Relaxed structures from a DFT study of gaseous La(OMe)2; name: dimethoxolanthanum

They can include metastable forms and fragments. An ion may have rearranged or come apart. Learned potentials proposed many of the starting structures.

The neutral form of La(OMe)2 (2 C, 6 H, 1 La and 2 O atoms, doublet), relaxed in ωB97X-D3(BJ):
11
pbc="F F F"
La -1.545 -0.88 -0.776
C 0.295 1.828 -2.097
O -0.527 0.763 -1.709
H 0.732 1.642 -3.086
H 1.117 1.974 -1.384
H -0.278 2.762 -2.151
C 0.066 -1.622 2.278
O -0.671 -1.443 1.101
H 0.661 -2.542 2.229
H 0.751 -0.782 2.448
H -0.601 -1.698 3.146

The cation of La(OMe)2 (2 C, 6 H, 1 La and 2 O atoms, charge +1, singlet), relaxed in ωB97X-D3(BJ):
11
pbc="F F F"
La -1.587 -0.895 -0.791
C 0.305 1.778 -2.009
O -0.554 0.703 -1.647
H 0.75 1.578 -2.986
H 1.099 1.889 -1.267
H -0.27 2.704 -2.062
C 0.087 -1.557 2.204
O -0.69 -1.404 1.022
H 0.547 -2.547 2.215
H 0.869 -0.795 2.241
H -0.557 -1.454 3.081

The anion of La(OMe)2 (2 C, 6 H, 1 La and 2 O atoms, charge -1, singlet), relaxed in ωB97X-D3(BJ):
11
pbc="F F F"
La -0.523 -1.676 0.734
C 2.78 -0.711 -0.195
O 1.542 -1.192 0.2
H 2.82 0.39 -0.164
H 3.022 -1.019 -1.224
H 3.585 -1.085 0.456
C -2.663 1.087 0.031
O -1.927 -0.047 0.34
H -2.057 2.003 0.12
H -3.05 1.049 -0.999
H -3.528 1.201 0.701
